Relaxed structures from a DFT study of one triplet O2 molecule in amorphous SiBCN with 8% H (modelled as Si28B24N54C8H10)

They can include metastable forms, forms that only their symmetry keeps from distorting, and reference structures, such as a clean host or a free molecule. Many lattices were held, and may come from another functional. Learned potentials proposed many of the starting structures, and made any amorphous part.

A cell of the film with one added O2 (24 B, 8 C, 10 H, 54 N, 2 O and 28 Si atoms, net moment 2 μB), relaxed in r2SCAN+rVV10:
126
Lattice="10.9012 0.1096 -0.1954 0.1128 10.5023 0.195 -0.1975 0.1943 11.1791" pbc="T T T"
N 1.061 0.579 0.001
B 2.433 1.243 0.045
Si 7.837 2.061 0.107
N 7.622 3.763 0.106
N 5.046 3.921 0.115
B 7.404 7.067 0.092
H 8.497 4.269 0.236
N 0.305 7.454 0.248
Si 3.381 3.791 0.491
N 10.827 3.094 0.7
B 9.889 7.256 0.653
B 1.665 7.614 0.799
Si 9.987 1.526 0.935
Si 3.529 9.659 0.893
N 2.738 2.307 1
Si 6.37 4.508 1.107
N 7.08 6.059 1.067
B 6.145 8.661 1.179
N 5.219 9.765 1.155
B 1.124 10.519 1.571
N 3.186 4.899 1.711
N 10.642 0.197 1.814
N 8.495 1.845 1.75
B 1.913 5.518 1.914
N 9.581 6.846 2.036
N 1.996 6.986 2.036
B 0.371 3.446 2.186
N 0.721 4.866 2.285
N 6.935 8.275 2.348
C 2.527 10.386 2.319
Si 7.878 6.8 2.39
Si 2.383 1.882 2.594
C 5.716 4.31 2.969
Si 10.735 6.046 3.148
H 6.932 8.961 3.099
B 8.409 1.961 3.166
Si 3.894 4.479 3.167
Si 10.683 0.816 3.419
C 0.624 2.362 3.366
N 3.461 2.764 3.585
Si 2.353 7.093 3.697
N 7.727 5.851 3.777
N 9.03 0.905 4.032
N 7.788 3.022 4.007
B 6.363 5.336 4.008
Si 2.872 9.983 4.061
Si 6.06 2.73 4.213
N 3.111 5.622 4.246
N 0.709 7.175 4.21
N 3.299 8.371 4.28
Si 8.535 4.467 4.462
C 10.314 4.721 4.52
N 1.215 10.394 4.643
N 6.426 0.949 4.737
N 3.853 0.359 4.935
B 7.962 0.494 4.986
B 3.427 2.993 5.033
H 4.018 8.136 4.959
Si 0.568 3.116 5.121
H 9.405 7.037 5.061
B 5.281 0.229 5.384
N 5.958 5.534 5.367
N 4.829 3.319 5.464
B 0.711 9.635 5.602
N 2.203 3.536 5.685
B 0.54 7.276 5.689
H 3.299 0.255 5.803
Si 2.604 5.24 5.902
N 10.005 6.869 5.884
B 4.973 4.672 5.985
B 9.92 5.344 5.994
N 8.295 4.907 6.229
N 1.634 6.574 6.387
N 7.667 7.808 6.476
C 8.549 10.272 6.53
N 0.034 2.029 6.552
Si 7.076 6.19 6.551
C 0.253 8.811 6.593
Si 9.402 8.311 6.841
N 5.554 9.925 6.81
N 4.021 5.295 6.882
Si 9.603 1.09 7.02
B 8.889 3.863 7.167
Si 7.144 9.31 7.246
H 7.509 2.25 7.332
C 10.32 4.446 7.259
N 8.499 2.49 7.387
H 2.496 0.763 7.811
B 0.077 2.95 7.761
B 1.59 6.619 7.79
N 2.717 10.251 7.928
N 6.248 5.934 8.067
Si 1.101 9.465 8.124
Si 4.375 9.651 8.106
Si 4.56 6.303 8.18
O 4.742 2.479 8.313
O 3.539 2.737 8.358
N 1.601 5.281 8.353
N 4.172 7.994 8.407
B 0.161 5.018 8.54
N 10.743 10.733 8.489
N 9.561 7.874 8.576
H 6.822 6.219 8.86
C 1.402 7.754 8.856
N 7.315 8.835 8.942
N 0.175 2.665 9.233
B 2.432 5.138 9.488
B 8.483 8.147 9.456
N 5.283 10.093 9.51
N 3.614 5.983 9.61
Si 10.597 1.229 9.686
N 10.553 5.472 9.679
Si 3.026 7.652 9.728
Si -0.066 7.126 9.78
B 6.239 9.048 9.837
H 5.063 4.303 10.317
N 2.002 4.293 10.523
N 9.078 1.456 10.574
Si 0.3 3.89 10.553
Si 4.971 0.502 10.718
N 3.281 0.703 10.679
N 6.097 1.722 10.916
N 8.556 7.596 10.857
N 6.181 8.245 11.039
H 5.528 2.597 11.059
N 2.648 8.452 11.263

A cell of the film with one added O2 (24 B, 8 C, 10 H, 54 N, 2 O and 28 Si atoms, net moment 2 μB), relaxed in r2SCAN+rVV10:
126
Lattice="10.9012 0.1096 -0.1954 0.1128 10.5023 0.195 -0.1975 0.1943 11.1791" pbc="T T T"
N 1.068 0.585 0.006
B 2.436 1.253 0.048
Si 7.831 2.024 0.123
N 7.611 3.72 0.099
N 5.035 3.893 0.101
B 7.39 7.035 0.054
H 8.481 4.235 0.228
N 0.291 7.451 0.254
Si 3.375 3.788 0.486
B 9.87 7.23 0.643
N 10.833 3.111 0.707
B 1.651 7.621 0.799
Si 3.507 9.662 0.883
Si 9.991 1.555 0.954
N 2.739 2.31 1.012
N 7.086 6.005 1.004
Si 6.356 4.474 1.087
B 6.054 8.565 1.134
N 5.196 9.719 1.119
B 1.026 0.043 1.392
N 3.179 4.904 1.701
N 10.679 0.264 1.846
N 8.494 1.841 1.773
B 1.912 5.534 1.911
N 9.544 6.785 2.004
N 2.003 7.001 2.035
B 0.388 3.464 2.192
N 0.724 4.883 2.288
N 6.734 8.107 2.336
C 2.538 10.393 2.326
Si 7.831 6.731 2.359
Si 2.4 1.891 2.607
O 8.89 9.34 2.915
C 5.699 4.321 2.963
Si 10.711 6.039 3.145
H 6.643 8.758 3.111
B 8.419 2.004 3.19
Si 3.885 4.493 3.162
C 0.659 2.398 3.378
Si 10.713 0.88 3.454
N 3.478 2.771 3.599
Si 2.339 7.097 3.699
N 7.715 5.835 3.776
N 7.753 3.049 4.005
B 6.35 5.337 4.012
O 8.968 8.736 3.992
N 9.081 1.028 4.099
Si 2.875 9.988 4.067
Si 6.037 2.742 4.209
N 3.107 5.628 4.248
N 0.691 7.167 4.204
N 3.279 8.373 4.297
Si 8.522 4.469 4.48
C 10.303 4.717 4.526
N 6.433 0.968 4.735
N 1.226 10.415 4.661
N 3.866 0.363 4.926
B 7.974 0.563 5.012
B 3.432 3.004 5.049
H 3.987 8.132 4.986
Si 0.576 3.135 5.137
H 9.404 7.025 5.079
B 5.293 0.235 5.376
N 5.952 5.538 5.376
N 4.833 3.318 5.487
B 0.705 9.642 5.602
N 2.209 3.546 5.701
B 0.532 7.272 5.683
H 3.312 0.267 5.795
Si 2.609 5.249 5.909
N 10.008 6.859 5.897
B 4.975 4.671 6.004
B 9.92 5.341 6.003
N 8.292 4.915 6.243
N 1.637 6.586 6.382
N 7.672 7.814 6.491
C 8.543 10.31 6.533
N 0.045 2.039 6.567
Si 7.073 6.198 6.559
C 0.239 8.822 6.593
Si 9.408 8.297 6.849
N 5.559 9.927 6.799
N 4.019 5.29 6.899
Si 9.61 1.103 7.028
B 8.888 3.872 7.181
Si 7.153 9.327 7.24
H 7.514 2.256 7.339
C 10.32 4.45 7.269
N 8.502 2.5 7.4
H 2.498 0.774 7.791
B 0.077 2.954 7.775
B 1.587 6.633 7.786
N 2.715 10.259 7.913
N 6.246 5.946 8.075
Si 1.096 9.474 8.121
Si 4.37 9.65 8.087
Si 4.557 6.307 8.189
N 1.601 5.295 8.352
N 4.158 7.996 8.393
B 0.164 5.028 8.542
N 10.742 10.738 8.497
N 9.561 7.879 8.581
H 6.821 6.234 8.866
C 1.395 7.764 8.852
N 7.322 8.858 8.938
N 0.161 2.665 9.245
B 2.434 5.14 9.483
B 8.481 8.16 9.455
N 5.273 10.088 9.49
N 3.61 5.994 9.62
Si 10.598 1.225 9.701
N 10.561 5.478 9.684
Si 3.016 7.66 9.724
Si -0.066 7.131 9.783
B 6.227 9.036 9.812
H 5.051 4.271 10.302
N 2.011 4.269 10.5
N 9.084 1.441 10.601
Si 0.301 3.893 10.553
Si 4.963 0.479 10.706
N 3.279 0.715 10.673
N 8.541 7.602 10.849
N 6.093 1.689 10.918
N 6.148 8.195 10.989
H 5.524 2.564 11.056
N 2.624 8.462 11.253

A cell of the film with one added O2 (24 B, 8 C, 10 H, 54 N, 2 O and 28 Si atoms, net moment 2 μB), relaxed in r2SCAN+rVV10:
126
Lattice="10.9703 0.2068 0.0665 0.2069 11.0566 -0.1775 0.0675 -0.1808 11.4606" pbc="T T T"
Si 3.727 2.135 0.044
B 9.989 6.787 -0.007
H 2.219 0.403 0.134
B 4.798 7.307 0.129
Si 7.47 7.02 0.239
H 7.718 10.575 0.473
N 8.952 4.275 0.597
N 1.966 6.034 0.651
N 6.867 2.061 0.847
Si 3.345 4.994 0.854
N 4.825 5.97 0.906
B 10.232 4.791 1.138
N 10.464 6.236 1.276
O 1.041 9.074 1.344
Si 7.92 3.238 1.395
N 0.1 3.5 1.545
B 0.879 6.058 1.642
O 1.824 10.014 1.599
N 4.129 2.097 1.72
B 6.058 5.551 1.659
B 1.409 3.306 2.044
C 7.232 6.517 1.984
Si 5.736 2.319 2.102
N 6.356 4.067 2.18
N 2.767 4.201 2.293
N 8.897 2.524 2.636
H 1.529 1.22 2.695
N 1.858 2.174 2.681
B 10.1 3.368 2.713
B 3.25 2.715 2.837
H 4.26 9.909 2.772
N 1.188 5.814 3.075
H 6.66 4.317 3.164
B 2.585 5.388 3.243
N 4.483 10.692 3.384
B 5.934 11.002 3.593
C 6.216 1.435 3.651
N 10.206 4.311 3.753
Si 7.234 6.724 3.859
Si 8.064 1.717 3.954
B 0.507 4.87 3.962
N 5.54 7.369 4.047
N 3.737 2.974 4.256
N 3.532 5.649 4.324
N 6.634 10.026 4.405
N 8.63 0.182 4.502
N 7.33 5.081 4.507
B 4.716 6.36 4.741
B 3.969 10.592 4.75
Si 8.894 4.394 4.832
H 9.528 0.282 4.976
Si 4.933 2.025 4.956
Si 5.507 8.796 4.993
B 7.913 10.387 5.049
N 1.293 4.328 5.098
N 8.282 2.82 5.264
Si 3.005 4.191 5.281
N 8.175 7.323 5.316
N 3.778 9.281 5.331
H 8.413 8.304 5.433
N 4.022 0.715 5.761
N 9.846 5.371 5.937
Si 6.457 4.747 6.007
N 5.303 6.02 6.073
C 5.826 3.001 6.209
B 7.287 2.446 6.306
Si 0.199 4.246 6.412
N 8.244 9.944 6.395
Si 8.796 6.401 6.777
C 5.746 8.58 6.802
H 9.104 10.356 6.752
N 10.418 2.996 7.018
N 3.316 4.103 7.01
B 3.672 0.712 7.143
B 5.638 7.05 7.076
Si 3.936 9.077 7.074
C 7.683 4.932 7.439
N 7.856 1.927 7.501
Si 7.027 9.608 7.605
Si 4.678 3.168 7.653
Si 8.844 3.331 7.745
N 3.345 10.637 7.746
H 0.605 0.974 7.757
C 0.945 4.698 8.05
B 2.505 4.762 8.074
N 4.042 1.657 8.153
N 9.642 7.127 8.157
N 3.429 7.907 8.237
N 6.299 0.118 8.318
N 5.541 6.532 8.449
Si 0.154 2.925 8.546
B 7.21 1.24 8.567
B 4.123 6.635 8.645
N 0.903 1.329 8.674
Si 6.566 5.234 8.945
Si 10.984 6.296 8.976
N 7.546 8.864 9.091
Si 4.809 0.356 9.175
C 5.422 3.786 9.239
N 9.541 3.41 9.316
C 3.254 5.466 9.318
Si 2.013 0.22 9.379
Si 9.087 8.255 9.454
N 10.392 9.415 9.467
B 0.774 8.774 9.62
H 10.176 10.401 9.591
N 1.002 7.316 9.717
Si 3.477 8.832 9.749
N 1.917 9.663 9.75
N 4.86 9.85 9.812
N 7.286 1.792 9.903
B 6.029 2.512 9.905
B 4.089 4.277 9.916
Si 8.993 4.576 10.431
N 7.51 5.488 10.364
N 10.337 5.63 10.397
Si 6.394 9.262 10.411
N 5.179 1.451 10.57
Si 2.305 6.537 10.552
N 2.558 0.916 10.887
N 3.623 7.635 10.966
B 6.706 0.989 11.137
N 3.554 3.614 11.102
N 9.038 7.618 11.15
N 6.126 7.796 11.303
N 7.045 10.589 11.264

A cell of the film with one added O2 (24 B, 8 C, 10 H, 54 N, 2 O and 28 Si atoms, net moment 2 μB), relaxed in r2SCAN+rVV10:
126
Lattice="10.9703 0.2068 0.0665 0.2069 11.0566 -0.1775 0.0675 -0.1808 11.4606" pbc="T T T"
Si 3.739 2.129 0.043
B 9.997 6.777 -0.008
H 2.164 0.449 0.126
O 9.995 1.05 0.069
B 4.811 7.298 0.127
Si 7.481 7.013 0.247
H 7.744 10.564 0.456
N 8.962 4.263 0.597
N 1.978 6.03 0.652
O 10.622 0.438 0.948
N 6.877 2.048 0.851
Si 3.361 4.989 0.856
N 4.839 5.964 0.904
B 10.238 4.783 1.139
N 10.475 6.228 1.276
Si 7.93 3.226 1.395
N 0.107 3.497 1.55
B 0.89 6.04 1.639
N 4.135 2.086 1.72
B 6.076 5.545 1.659
B 1.416 3.302 2.044
C 7.25 6.506 1.983
Si 5.744 2.31 2.102
N 6.363 4.056 2.178
N 2.778 4.192 2.292
N 8.899 2.529 2.647
H 1.511 1.227 2.724
N 1.865 2.171 2.683
B 10.106 3.364 2.717
B 3.259 2.707 2.838
H 4.32 9.836 2.812
N 1.199 5.804 3.075
H 6.669 4.305 3.162
B 2.596 5.377 3.244
N 4.497 10.667 3.378
B 5.946 10.99 3.594
C 6.222 1.425 3.654
N 10.217 4.304 3.757
Si 7.247 6.71 3.848
Si 8.07 1.712 3.958
B 0.518 4.862 3.965
N 5.552 7.358 4.048
N 3.746 2.965 4.257
N 3.543 5.64 4.324
N 6.648 10.015 4.405
N 8.64 0.177 4.505
N 7.338 5.07 4.508
B 4.728 6.351 4.742
B 3.987 10.578 4.749
Si 8.902 4.385 4.833
H 9.534 0.286 4.986
Si 4.944 2.017 4.958
Si 5.527 8.781 4.998
N 1.304 4.322 5.101
B 7.927 10.378 5.05
N 8.29 2.812 5.269
Si 3.016 4.182 5.283
N 8.185 7.312 5.312
N 3.795 9.268 5.331
H 8.43 8.292 5.425
N 4.032 0.704 5.758
N 9.856 5.362 5.938
Si 6.467 4.738 6.007
N 5.313 6.011 6.075
C 5.835 2.992 6.211
B 7.296 2.438 6.31
Si 0.209 4.237 6.413
N 8.258 9.934 6.395
Si 8.805 6.392 6.775
C 5.76 8.57 6.805
H 9.117 10.347 6.754
N 10.428 2.987 7.016
N 3.326 4.091 7.012
B 3.681 0.7 7.14
B 5.65 7.04 7.077
Si 3.949 9.067 7.074
C 7.692 4.923 7.439
N 7.866 1.919 7.504
Si 7.042 9.598 7.606
H 0.618 0.966 7.742
Si 4.689 3.157 7.655
Si 8.854 3.324 7.743
N 3.348 10.625 7.741
C 0.956 4.687 8.052
B 2.515 4.752 8.075
N 4.054 1.642 8.152
N 9.652 7.114 8.156
N 3.44 7.899 8.238
N 6.314 0.108 8.32
Si 0.163 2.911 8.544
N 5.552 6.522 8.45
B 7.225 1.231 8.571
B 4.135 6.626 8.645
N 0.917 1.318 8.659
Si 6.578 5.225 8.945
Si 10.993 6.283 8.976
N 7.558 8.853 9.09
Si 4.825 0.347 9.176
C 5.434 3.776 9.239
N 9.552 3.402 9.313
C 3.267 5.457 9.318
Si 2.022 0.21 9.37
N 10.404 9.403 9.447
Si 9.099 8.244 9.451
B 0.784 8.762 9.61
H 10.19 10.385 9.601
N 1.014 7.306 9.717
Si 3.487 8.825 9.75
N 1.926 9.655 9.758
N 4.871 9.841 9.809
N 7.297 1.784 9.907
B 6.041 2.503 9.906
B 4.103 4.27 9.918
Si 9.002 4.566 10.431
N 7.522 5.481 10.363
N 10.348 5.62 10.398
Si 6.406 9.253 10.409
Si 2.318 6.527 10.548
N 5.189 1.443 10.57
N 2.566 0.922 10.875
N 3.63 7.63 10.971
B 6.721 0.979 11.139
N 3.569 3.61 11.105
N 9.051 7.612 11.15
N 6.137 7.786 11.296
N 7.056 10.578 11.263

A cell of the film with one added O2 (24 B, 8 C, 10 H, 54 N, 2 O and 28 Si atoms, net moment 2 μB), relaxed in r2SCAN+rVV10:
126
Lattice="10.9703 0.2068 0.0665 0.2069 11.0566 -0.1775 0.0675 -0.1808 11.4606" pbc="T T T"
Si 3.734 2.123 0.044
B 9.992 6.766 -0.009
H 2.167 0.436 0.139
B 4.806 7.292 0.128
Si 7.475 7.008 0.249
H 7.75 10.564 0.447
N 8.96 4.249 0.591
N 1.972 6.022 0.651
O 10.212 0.294 0.773
N 6.87 2.044 0.847
Si 3.356 4.983 0.855
N 4.834 5.958 0.905
B 10.234 4.768 1.135
O 0.35 10.687 1.246
N 10.468 6.214 1.273
Si 7.921 3.223 1.394
N 0.104 3.481 1.547
B 0.883 6.031 1.638
N 4.131 2.081 1.72
B 6.072 5.542 1.659
B 1.413 3.292 2.046
C 7.244 6.502 1.984
Si 5.74 2.303 2.102
N 6.36 4.049 2.179
N 2.773 4.187 2.292
N 8.894 2.517 2.642
H 1.516 1.218 2.728
N 1.863 2.164 2.689
B 10.102 3.353 2.714
B 3.257 2.704 2.839
H 4.314 9.828 2.817
N 1.192 5.797 3.073
H 6.664 4.299 3.163
B 2.59 5.373 3.242
N 4.491 10.659 3.38
B 5.941 10.983 3.595
C 6.217 1.417 3.653
N 10.212 4.295 3.754
Si 7.242 6.705 3.847
Si 8.066 1.703 3.955
B 0.512 4.854 3.962
N 5.546 7.354 4.048
N 3.745 2.963 4.256
N 3.537 5.638 4.323
N 6.643 10.009 4.407
N 8.636 0.168 4.501
N 7.333 5.065 4.507
B 4.722 6.347 4.741
Si 8.897 4.378 4.831
B 3.981 10.574 4.752
H 9.533 0.273 4.976
Si 4.939 2.013 4.957
Si 5.522 8.776 4.999
B 7.923 10.371 5.05
N 1.299 4.314 5.098
N 8.286 2.805 5.266
Si 3.012 4.18 5.281
N 8.181 7.306 5.312
N 3.791 9.265 5.337
H 8.425 8.286 5.425
N 4.025 0.702 5.758
N 9.851 5.354 5.936
Si 6.463 4.732 6.006
N 5.308 6.005 6.074
C 5.831 2.987 6.21
B 7.291 2.431 6.307
Si 0.204 4.228 6.411
N 8.254 9.929 6.395
Si 8.801 6.385 6.774
C 5.758 8.562 6.806
H 9.115 10.34 6.753
N 10.424 2.978 7.015
N 3.322 4.091 7.009
B 3.677 0.701 7.141
B 5.647 7.032 7.077
Si 3.95 9.06 7.077
C 7.688 4.917 7.438
N 7.86 1.91 7.501
Si 7.038 9.593 7.606
Si 4.684 3.156 7.653
Si 8.849 3.315 7.741
H 0.6 0.949 7.757
N 3.362 10.623 7.753
C 0.951 4.68 8.05
N 4.045 1.646 8.15
B 2.511 4.747 8.073
N 9.647 7.108 8.155
N 3.437 7.893 8.239
N 6.302 0.102 8.313
N 5.547 6.514 8.45
Si 0.158 2.906 8.544
B 7.214 1.223 8.567
B 4.13 6.619 8.645
N 0.904 1.307 8.67
Si 6.574 5.218 8.946
Si 10.988 6.276 8.974
N 7.554 8.85 9.091
Si 4.81 0.337 9.169
C 5.428 3.77 9.239
N 9.545 3.394 9.311
C 3.261 5.451 9.317
Si 2.016 0.205 9.381
N 10.4 9.396 9.45
Si 9.094 8.237 9.452
B 0.781 8.755 9.61
H 10.186 10.378 9.601
N 1.009 7.298 9.715
Si 3.485 8.817 9.752
N 1.922 9.648 9.757
N 4.866 9.834 9.815
N 7.29 1.775 9.903
B 6.033 2.494 9.904
B 4.098 4.263 9.917
Si 8.996 4.558 10.428
N 7.517 5.474 10.363
N 10.342 5.612 10.395
Si 6.401 9.247 10.411
Si 2.313 6.52 10.548
N 5.18 1.433 10.566
N 2.557 0.915 10.885
N 3.624 7.623 10.973
B 6.711 0.972 11.137
N 3.564 3.603 11.104
N 9.047 7.603 11.149
N 6.132 7.78 11.297
N 7.052 10.573 11.264
